Relaxed point defects in ThNH (P4/nmm)

Each is one defect in a periodic cell, named by the atoms that it adds and removes. Nearby atoms may have rearranged, and its site needn't be the most stable one. Unless it was free, the lattice is the bulk crystal's, which may come from another functional.

One N vacancy (H20N19Th20), relaxed in r2SCAN:
59
Lattice="4.093 8.1861 -5.6678 4.093 8.1861 5.6678 8.1861 -4.093 5.6678" pbc="T T T"
Th 5.043 9.204 -4.451
H 3.08 5.123 -2.85
H 5.089 7.164 -2.83
Th 3.064 3.143 -1.217
Th 7.152 7.161 -1.16
Th 7.173 11.258 -1.16
N 5.048 3.004 -0.005
N 3.065 5.114 -0.027
N 7.133 5.098 -0.008
N 11.258 5.112 0.027
N 5.104 7.168 0.006
N 9.204 7.151 -0.006
N 7.163 9.209 0
N 9.221 11.25 0.006
N 7.193 13.321 -0.008
Th 5.19 1.029 1.217
Th 5.101 5.112 1.16
Th 9.189 5.106 1.164
Th 5.114 9.22 1.16
Th 9.212 9.199 1.16
Th 9.224 13.307 1.16
H 5.161 -1.022 2.841
H 3.07 1.023 2.778
H 7.169 1.013 2.85
H 5.143 3.069 2.838
H 9.209 3.07 2.834
H 3.065 5.112 2.823
H 7.152 5.11 2.818
H 11.25 5.127 2.85
H 5.117 7.119 2.827
H 9.208 7.136 2.83
H 13.258 7.162 2.841
H 11.251 9.214 2.845
H 9.209 11.3 2.827
H 11.26 13.307 2.823
H 7.163 9.209 2.889
Th 7.167 -1.038 4.508
Th 7.173 3.05 4.504
Th 11.246 3.09 4.504
Th 7.168 7.089 4.451
Th 11.252 7.178 4.508
Th 11.249 11.247 4.499
N 7.167 5.118 5.641
N 13.302 11.256 5.645
N 9.275 -1.092 5.673
N 7.181 0.993 5.676
N 9.209 3.07 5.69
N 11.238 5.146 5.676
N 5.185 7.229 5.663
N 9.143 7.231 5.673
N 13.308 7.175 5.661
N 11.254 9.214 5.695
Th 9.218 1.016 6.836
Th 9.2 5.123 6.836
Th 13.323 9.22 6.832
H 9.209 3.07 8.502
H 11.26 5.112 8.513
H 13.303 7.19 8.498
Th 11.263 3.079 10.167
